Relaxed structures: La(111) on Ti-ended Ti2AlC(0001) (211 MAX structure)

The metal film is strained to fit the substrate, and the learned potential PET-MAD placed it. DFT then relaxed the substrate's upper half and the film's two nearest planes, with the rest of the film rigid.

The strained film alone (36 La atoms), relaxed in r2SCAN+rVV10:
36
Lattice="3.0494 -10.5635 0 10.673 -2.6409 0 0 0 34.2874" pbc="T T F"
La 10.567 -12.311 19.835
La 7.02 -11.469 19.84
La 3.442 -10.632 19.841
La 4.98 -4.417 19.838
La 1.415 -3.571 19.838
La 9.596 -8.836 19.869
La 5.995 -7.999 19.887
La 2.445 -7.075 19.855
La 8.579 -5.296 19.878
La 11.104 -10.273 22.749
La 7.551 -9.434 22.736
La 10.082 -6.745 22.749
La 6.51 -5.92 22.685
La 2.965 -5.019 22.733
La 5.501 -2.383 22.708
La 1.943 -1.499 22.748
La 3.962 -8.564 22.763
La 9.042 -3.258 22.756
La 12.598 -11.762 25.828
La 9.04 -10.882 25.828
La 5.483 -10.001 25.828
La 11.582 -8.241 25.828
La 8.024 -7.36 25.828
La 4.466 -6.48 25.828
La 10.565 -4.72 25.828
La 7.008 -3.839 25.828
La 3.45 -2.959 25.828
La 10.565 -12.349 28.848
La 7.007 -11.468 28.848
La 3.45 -10.588 28.848
La 9.549 -8.828 28.848
La 5.991 -7.947 28.848
La 2.433 -7.067 28.848
La 8.532 -5.306 28.848
La 4.975 -4.426 28.848
La 1.417 -3.546 28.848

The substrate's slab alone (26 Al, 26 C and 52 Ti atoms), relaxed in r2SCAN+rVV10:
104
Lattice="3.0494 -10.5635 0 10.673 -2.6409 0 0 0 34.2874" pbc="T T F"
Al 7.623 -11.444 5.5
Al 10.673 -11.444 5.5
Al 3.049 -8.803 5.5
Al 6.098 -8.803 5.5
Al 9.148 -8.803 5.5
Al 12.197 -8.803 5.5
Al 4.574 -6.162 5.5
Al 7.623 -6.162 5.5
Al 10.673 -6.162 5.5
Al 3.049 -3.521 5.5
Al 6.099 -3.521 5.5
Al 9.148 -3.521 5.5
Al 1.524 -0.88 5.5
Ti 12.197 -12.324 7.73
Ti 4.574 -9.683 7.73
Ti 7.623 -9.683 7.73
Ti 10.672 -9.683 7.73
Ti 3.049 -7.043 7.73
Ti 6.098 -7.043 7.73
Ti 9.148 -7.043 7.73
Ti 1.524 -4.402 7.73
Ti 4.574 -4.402 7.73
Ti 7.623 -4.402 7.73
Ti 10.672 -4.402 7.73
Ti 3.049 -1.761 7.73
Ti 6.098 -1.761 7.73
C 6.098 -10.564 8.892
C 9.148 -10.564 8.892
C 12.197 -10.564 8.892
C 4.574 -7.923 8.892
C 7.623 -7.923 8.892
C 10.673 -7.923 8.892
C 3.049 -5.282 8.892
C 6.098 -5.282 8.892
C 9.148 -5.282 8.892
C 1.524 -2.641 8.892
C 4.574 -2.641 8.892
C 7.623 -2.641 8.892
C 0 0 8.892
Ti 7.624 -11.444 10.03
Ti 10.673 -11.444 10.03
Ti 3.049 -8.803 10.03
Ti 6.099 -8.803 10.03
Ti 9.148 -8.803 10.03
Ti 12.198 -8.803 10.03
Ti 4.574 -6.162 10.03
Ti 7.624 -6.162 10.03
Ti 10.673 -6.162 10.03
Ti 3.049 -3.521 10.03
Ti 6.099 -3.521 10.03
Ti 9.148 -3.521 10.03
Ti 1.525 -0.88 10.03
Al 12.198 -12.324 12.305
Al 4.574 -9.683 12.305
Al 7.624 -9.683 12.305
Al 10.673 -9.683 12.305
Al 3.049 -7.042 12.305
Al 6.099 -7.042 12.305
Al 9.148 -7.042 12.305
Al 1.525 -4.401 12.305
Al 4.574 -4.401 12.305
Al 7.624 -4.401 12.305
Al 10.673 -4.401 12.305
Al 3.049 -1.761 12.305
Al 6.099 -1.761 12.305
Ti 7.623 -11.443 14.572
Ti 10.672 -11.443 14.572
Ti 3.049 -8.802 14.572
Ti 6.098 -8.802 14.572
Ti 9.148 -8.802 14.572
Ti 12.197 -8.802 14.572
Ti 4.573 -6.161 14.572
Ti 7.623 -6.161 14.572
Ti 10.672 -6.161 14.572
Ti 3.049 -3.52 14.572
Ti 6.098 -3.52 14.572
Ti 9.148 -3.52 14.572
Ti 1.524 -0.88 14.572
C 6.098 -10.563 15.747
C 9.148 -10.563 15.747
C 12.197 -10.563 15.747
C 4.574 -7.922 15.747
C 7.623 -7.922 15.747
C 10.672 -7.922 15.747
C 3.049 -5.281 15.747
C 6.098 -5.281 15.747
C 9.148 -5.281 15.747
C 1.524 -2.641 15.747
C 4.574 -2.641 15.747
C 7.623 -2.641 15.747
C -0.001 0 15.747
Ti 12.197 -12.324 16.864
Ti 4.574 -9.683 16.864
Ti 7.623 -9.683 16.864
Ti 10.672 -9.683 16.864
Ti 3.049 -7.042 16.864
Ti 6.098 -7.042 16.864
Ti 9.148 -7.042 16.864
Ti 1.524 -4.401 16.864
Ti 4.574 -4.401 16.864
Ti 7.623 -4.401 16.864
Ti 10.672 -4.401 16.864
Ti 3.049 -1.761 16.864
Ti 6.098 -1.761 16.864

The strained film alone (36 La atoms), relaxed in r2SCAN+rVV10:
36
Lattice="3.0494 -10.5635 0 10.673 -2.6409 0 0 0 34.2874" pbc="T T F"
La 10.619 -12.323 19.153
La 7.061 -11.443 19.153
La 3.504 -10.563 19.153
La 9.603 -8.802 19.153
La 6.045 -7.922 19.153
La 2.487 -7.041 19.153
La 8.586 -5.281 19.153
La 5.028 -4.4 19.153
La 1.471 -3.52 19.152
La 11.122 -10.268 22.09
La 7.565 -9.387 22.09
La 4.007 -8.507 22.09
La 10.106 -6.747 22.09
La 6.548 -5.866 22.09
La 2.991 -4.986 22.09
La 9.089 -3.225 22.09
La 5.532 -2.345 22.09
La 1.974 -1.465 22.09
La 12.654 -11.733 25.158
La 9.097 -10.853 25.158
La 5.539 -9.973 25.158
La 11.638 -8.212 25.158
La 8.08 -7.332 25.158
La 4.522 -6.451 25.158
La 10.621 -4.691 25.158
La 7.064 -3.811 25.158
La 3.506 -2.93 25.158
La 10.621 -12.32 28.178
La 7.064 -11.44 28.178
La 3.506 -10.559 28.178
La 9.605 -8.799 28.178
La 6.047 -7.919 28.178
La 2.489 -7.038 28.178
La 8.588 -5.278 28.178
La 5.031 -4.397 28.178
La 1.473 -3.517 28.178
